Relaxed structures from a DFT study of these cases:
- the reaction Pd* + PMe3(g) → Pd(PMe3)* at a top Pd atom (originally bonded to 4 Cl) on α-PdCl2(110)
- the reaction Pd(PMe3)* + 2 Cl* → Pd vacancy + PdCl2(PMe3)(g) at a top Pd atom (originally bonded to 4 Cl) on α-PdCl2(110)
- the reaction Pd* + 2 Cl* → Pd vacancy + PdCl2(g) at a top Pd atom (originally bonded to 4 Cl) on α-PdCl2(110)
- the reaction Pd* + 2 Cl* + PMe3(g) → Pd vacancy + PdCl2(PMe3)(g) at a top Pd atom (originally bonded to 4 Cl) on α-PdCl2(110)
- the vacancy left by removing a top Pd atom (originally bonded to 4 Cl) and 2 Cl on α-PdCl2(110)
- the etch reaction PdCl2(s) + PMe3(g) → PdCl2(PMe3)(g) of bulk PdCl2 (Pnnm)
- a top Pd atom (originally bonded to 4 Cl) carrying 1 PMe3 on α-PdCl2(110)

They can include metastable forms and reference structures, such as a clean host or a free molecule. Learned potentials proposed many of the starting structures, and made any amorphous part.

A slab (C3Cl48H9PPd24), relaxed in r2SCAN+rVV10 with the first 20 atoms held:
85
Lattice="13.2985 0 0 6.4494 11.6299 0 0 0 30" pbc="T T F"
Cl 9.604 1.729 6
Cl 7.892 4.637 6
Cl 6.179 7.544 6
Cl 17.766 10.452 6
Cl 6.134 1.641 6.928
Cl 4.422 4.548 6.93
Cl 16.008 7.456 6.928
Cl 14.296 10.364 6.93
Pd 11.44 0.853 7.105
Pd 3.921 2.296 7.088
Pd 9.727 3.76 7.105
Pd 15.507 5.203 7.088
Pd 8.015 6.668 7.105
Pd 13.795 8.111 7.088
Pd 6.303 9.575 7.104
Pd 12.083 11.018 7.088
Cl 3.413 0.039 7.16
Cl 1.701 2.946 7.162
Cl 13.287 5.854 7.16
Cl 11.575 8.761 7.162
Cl 0.022 0.002 8.145
Cl 11.594 2.901 8.163
Cl 9.877 5.806 8.168
Cl 8.165 8.714 8.169
Cl 8.536 1.101 9.517
Cl 6.82 4.007 9.525
Cl 5.112 6.903 9.531
Cl 16.744 9.849 9.46
Cl 14.978 6.868 10.364
Cl 13.262 9.764 10.41
Cl 5.106 1.039 10.472
Cl 3.398 3.954 10.484
Pd 10.417 0.251 10.566
Pd 2.893 1.7 10.604
Pd 8.677 3.141 10.601
Pd 14.48 4.615 10.567
Pd 6.966 6.043 10.615
Pd 12.76 7.508 10.551
Pd 5.277 8.966 10.572
Pd 11.048 10.413 10.58
Cl 13.986 2.366 10.735
Cl 12.259 5.252 10.693
Cl 10.541 8.157 10.708
Cl 8.837 11.075 10.747
Cl 18.747 11.025 11.608
Cl 10.532 2.284 11.68
Cl 8.821 5.172 11.706
Cl 7.099 8.08 11.701
Cl 15.707 9.308 12.858
Cl 7.437 0.499 12.989
Cl 5.703 3.392 12.999
Cl 3.982 6.304 12.995
Cl 13.893 6.521 13.717
Cl 12.116 9.123 13.851
Cl 12.925 1.757 14.025
Pd 17.468 8.373 14.019
Pd 15.779 11.296 14.018
Pd 7.552 2.528 14.082
Pd 5.824 5.428 14.082
Pd 9.915 9.721 14.123
Cl 4.019 0.337 14.154
Pd 1.807 1.014 14.204
Pd 11.712 6.87 14.193
Cl 7.697 10.395 14.224
Cl 9.451 7.465 14.405
Cl 2.455 3.193 14.587
Cl 11.406 4.715 15.026
Pd 13.574 3.834 15.113
Cl 17.612 10.405 15.118
Cl 9.363 1.646 15.225
Cl 7.625 4.535 15.233
Cl 5.893 7.427 15.251
H 15.823 6.756 15.693
H 3.364 5.273 16.18
C 15.906 6 16.474
H 13.093 7.265 16.515
P 14.305 5.197 16.704
C 13.208 6.507 17.29
H 16.203 6.472 17.414
H 12.228 6.099 17.53
H 1.969 3.337 17.888
C 14.539 4.108 18.139
H 13.654 6.958 18.18
H 13.595 3.627 18.396
H 14.899 4.684 18.995

A slab (C3Cl48H9PPd24), relaxed in r2SCAN+rVV10 with the first 20 atoms held:
85
Lattice="13.2985 0 0 6.4494 11.6299 0 0 0 30" pbc="T T F"
Cl 9.604 1.729 6
Cl 7.892 4.637 6
Cl 6.179 7.544 6
Cl 17.766 10.452 6
Cl 6.134 1.641 6.928
Cl 4.422 4.548 6.93
Cl 16.008 7.456 6.928
Cl 14.296 10.364 6.93
Pd 11.44 0.853 7.105
Pd 3.921 2.296 7.088
Pd 9.727 3.76 7.105
Pd 15.507 5.203 7.088
Pd 8.015 6.668 7.105
Pd 13.795 8.111 7.088
Pd 6.303 9.575 7.104
Pd 12.083 11.018 7.088
Cl 3.413 0.039 7.16
Cl 1.701 2.946 7.162
Cl 13.287 5.854 7.16
Cl 11.575 8.761 7.162
Cl 11.597 2.905 8.159
Cl 9.88 5.806 8.169
Cl 8.169 8.716 8.164
Cl 6.455 11.621 8.167
Cl 8.575 1.124 9.496
Cl 6.828 4.014 9.526
Cl 5.116 6.946 9.511
Cl 16.705 9.838 9.532
Cl 5.104 1.019 10.406
Cl 3.39 3.924 10.363
Cl 13.261 9.742 10.392
Pd 2.885 1.672 10.541
Cl 14.983 6.835 10.507
Pd 10.411 0.255 10.605
Pd 8.691 3.156 10.604
Pd 14.478 4.579 10.582
Pd 6.963 6.063 10.6
Pd 12.767 7.489 10.604
Pd 5.26 8.975 10.615
Pd 11.047 10.395 10.561
Cl 13.967 2.323 10.68
Cl 10.548 8.14 10.698
Cl 8.832 11.05 10.744
Cl 12.277 5.242 10.827
Cl 10.562 2.298 11.677
Cl 8.79 5.188 11.704
Cl 7.114 8.105 11.692
Cl 18.7 11.013 11.721
Cl 7.515 0.45 12.887
Cl 4.051 6.24 12.95
Cl 5.736 3.323 12.977
Cl 15.624 9.127 12.964
Cl 2.295 3.256 13.744
Cl 4.133 0.399 13.857
Cl 12.321 9.103 13.944
Pd 7.598 2.459 14.026
Pd 17.471 8.266 14.045
Pd 15.771 11.178 14.009
Pd 5.86 5.351 14.068
Pd 11.771 6.832 14.131
Pd 10.106 9.773 14.095
Cl 11.008 4.699 14.185
Cl 9.565 7.537 14.157
Pd 1.962 1.048 14.336
Cl 13.978 6.204 14.568
Cl 7.936 10.424 14.583
Cl 9.439 1.572 15.121
Pd 13.783 3.965 15.198
Cl 5.976 7.372 15.197
Cl 17.547 10.277 15.199
Cl 13.252 1.688 15.289
Cl 7.609 4.42 15.267
H 10.447 3.655 16.771
H 11.335 6.353 16.753
P 12.695 4.4 17.08
H 11.477 2.334 17.348
H 12.975 6.794 17.26
C 12.159 6.092 17.419
C 11.247 3.392 17.461
H 14.214 2.985 18.301
H 14.765 4.668 18.287
C 13.893 4.023 18.391
H 10.936 3.594 18.488
H 11.819 6.142 18.457
H 13.437 4.181 19.372

A slab (C3Cl48H9PPd24), relaxed in r2SCAN+rVV10 with the first 20 atoms held:
85
Lattice="13.2985 0 0 6.4494 11.6299 0 0 0 30" pbc="T T F"
Cl 9.604 1.729 6
Cl 7.892 4.637 6
Cl 6.179 7.544 6
Cl 17.766 10.452 6
Cl 6.134 1.641 6.928
Cl 4.422 4.548 6.93
Cl 16.008 7.456 6.928
Cl 14.296 10.364 6.93
Pd 11.44 0.853 7.105
Pd 3.921 2.296 7.088
Pd 9.727 3.76 7.105
Pd 15.507 5.203 7.088
Pd 8.015 6.668 7.105
Pd 13.795 8.111 7.088
Pd 6.303 9.575 7.104
Pd 12.083 11.018 7.088
Cl 3.413 0.039 7.16
Cl 1.701 2.946 7.162
Cl 13.287 5.854 7.16
Cl 11.575 8.761 7.162
Cl 9.898 5.818 8.144
Cl 11.592 2.9 8.166
Cl 8.166 8.713 8.169
Cl 6.454 11.622 8.166
Cl 8.529 1.101 9.523
Cl 6.872 4.041 9.455
Cl 5.099 6.924 9.53
Cl 16.699 9.825 9.517
Cl 5.102 1.035 10.403
Cl 3.404 3.941 10.374
Cl 14.986 6.858 10.472
Cl 13.265 9.765 10.478
Pd 10.387 0.236 10.6
Pd 2.887 1.691 10.554
Pd 8.703 3.16 10.567
Pd 14.49 4.598 10.568
Pd 6.985 6.07 10.569
Pd 12.77 7.508 10.603
Pd 5.249 8.965 10.611
Pd 11.046 10.414 10.581
Cl 13.97 2.349 10.71
Cl 12.283 5.255 10.725
Cl 8.826 11.064 10.703
Cl 10.553 8.161 10.759
Cl 8.87 5.222 11.603
Cl 10.53 2.27 11.688
Cl 7.093 8.091 11.701
Cl 18.688 11.011 11.698
Cl 5.895 3.403 12.847
Cl 7.461 0.434 12.999
Cl 4.027 6.236 12.988
Cl 15.62 9.156 12.984
Cl 2.588 3.162 13.741
Cl 3.979 0.343 13.843
Pd 7.657 2.495 14.02
Cl 11.233 4.625 14.007
Pd 5.927 5.394 14.012
Pd 17.456 8.273 14.073
Pd 9.883 9.761 14.133
Pd 15.749 11.186 14.081
Pd 1.821 1.09 14.214
Pd 11.636 6.893 14.193
Cl 12.115 9.155 14.165
Cl 9.398 7.495 14.252
Cl 7.686 10.455 14.411
Cl 13.863 6.407 14.526
Cl 13.095 1.878 15.059
Pd 13.365 4.204 15.103
Cl 7.773 4.535 15.112
Cl 9.392 1.559 15.241
Cl 5.933 7.358 15.248
Cl 17.55 10.282 15.222
H 3.732 4.738 15.703
H 16.134 6.215 16.096
C 3.096 5.217 16.447
H 2.808 2.142 16.559
P 14.909 4.221 16.696
C 2.212 2.638 17.325
H 3.632 5.295 17.396
H 1.375 1.994 17.591
H 13.751 6.002 17.822
C 14.068 4.998 18.106
H 2.831 2.83 18.205
H 13.187 4.417 18.378
H 14.745 5.059 18.962

A slab (C3Cl48H9PPd24), relaxed in r2SCAN+rVV10 with the first 20 atoms held:
85
Lattice="13.2985 0 0 6.4494 11.6299 0 0 0 30" pbc="T T F"
Cl 9.604 1.729 6
Cl 7.892 4.637 6
Cl 6.179 7.544 6
Cl 17.766 10.452 6
Cl 6.134 1.641 6.928
Cl 4.422 4.548 6.93
Cl 16.008 7.456 6.928
Cl 14.296 10.364 6.93
Pd 11.44 0.853 7.105
Pd 3.921 2.296 7.088
Pd 9.727 3.76 7.105
Pd 15.507 5.203 7.088
Pd 8.015 6.668 7.105
Pd 13.795 8.111 7.088
Pd 6.303 9.575 7.104
Pd 12.083 11.018 7.088
Cl 3.413 0.039 7.16
Cl 1.701 2.946 7.162
Cl 13.287 5.854 7.16
Cl 11.575 8.761 7.162
Cl 11.605 2.906 8.149
Cl 9.876 5.807 8.169
Cl 8.174 8.718 8.158
Cl 6.456 11.624 8.166
Cl 8.579 1.121 9.484
Cl 5.146 6.898 9.501
Cl 16.696 9.813 9.529
Cl 6.823 3.994 9.553
Cl 5.111 1.045 10.428
Cl 14.978 6.868 10.354
Cl 13.269 9.773 10.446
Cl 3.4 3.965 10.528
Pd 12.763 7.515 10.543
Pd 10.417 0.238 10.584
Pd 2.898 1.708 10.604
Pd 8.709 3.147 10.595
Pd 14.479 4.615 10.562
Cl 12.255 5.258 10.637
Pd 6.988 6.043 10.611
Pd 5.269 8.946 10.584
Pd 11.052 10.423 10.582
Cl 8.838 11.083 10.692
Cl 13.992 2.368 10.788
Cl 10.551 8.167 10.754
Cl 10.588 2.298 11.637
Cl 8.833 5.173 11.724
Cl 7.142 8.097 11.662
Cl 18.691 10.968 11.682
Cl 7.526 0.545 12.907
Cl 5.704 3.394 13.038
Cl 4.053 6.329 12.961
Cl 15.592 9.208 13.025
Cl 13.855 6.213 13.678
Cl 12.264 9.252 13.927
Cl 4.086 0.562 14.037
Pd 7.608 2.556 14.041
Pd 15.779 11.272 14.036
Cl 12.888 1.558 14.071
Pd 5.878 5.45 14.068
Pd 17.456 8.347 14.076
Pd 10.048 9.925 14.095
Cl 7.829 10.54 14.102
Pd 1.827 1.183 14.155
Pd 11.75 7.006 14.227
Cl 9.556 7.697 14.496
Cl 2.327 3.393 14.749
Cl 11.255 4.883 14.972
Cl 9.485 1.7 15.095
Pd 13.513 4.309 15.149
Cl 7.658 4.539 15.242
Cl 6.007 7.484 15.171
Cl 17.506 10.332 15.267
H 13.234 0.849 16.712
H 1.604 1.401 16.92
P 13.325 3.225 17.075
H 10.991 2.656 17.152
C 13.88 1.516 17.28
C 11.662 3.238 17.783
H 11.287 4.259 17.837
H 15.39 4.12 17.916
C 14.35 4.169 18.239
H 14.036 5.213 18.248
H 13.834 1.272 18.344
H 11.695 2.799 18.782
H 14.259 3.75 19.244

A molecule (C3Cl2H9PPd), relaxed in r2SCAN+rVV10:
16
C3Cl2H9PPd
Pd 1.124 -1.982 0.482
Cl 2.777 -1.114 1.748
Cl -0.404 -3.135 -0.739
P 0.101 -0.147 0.048
C -1.605 -0.173 0.638
C 0.836 1.335 0.77
C 0.02 0.173 -1.727
H -1.614 -0.319 1.717
H -2.129 -1.001 0.164
H -2.09 0.775 0.396
H 0.236 2.201 0.484
H 0.868 1.238 1.853
H 1.858 1.448 0.413
H 1.029 0.244 -2.13
H -0.51 1.112 -1.905
H -0.497 -0.654 -2.211
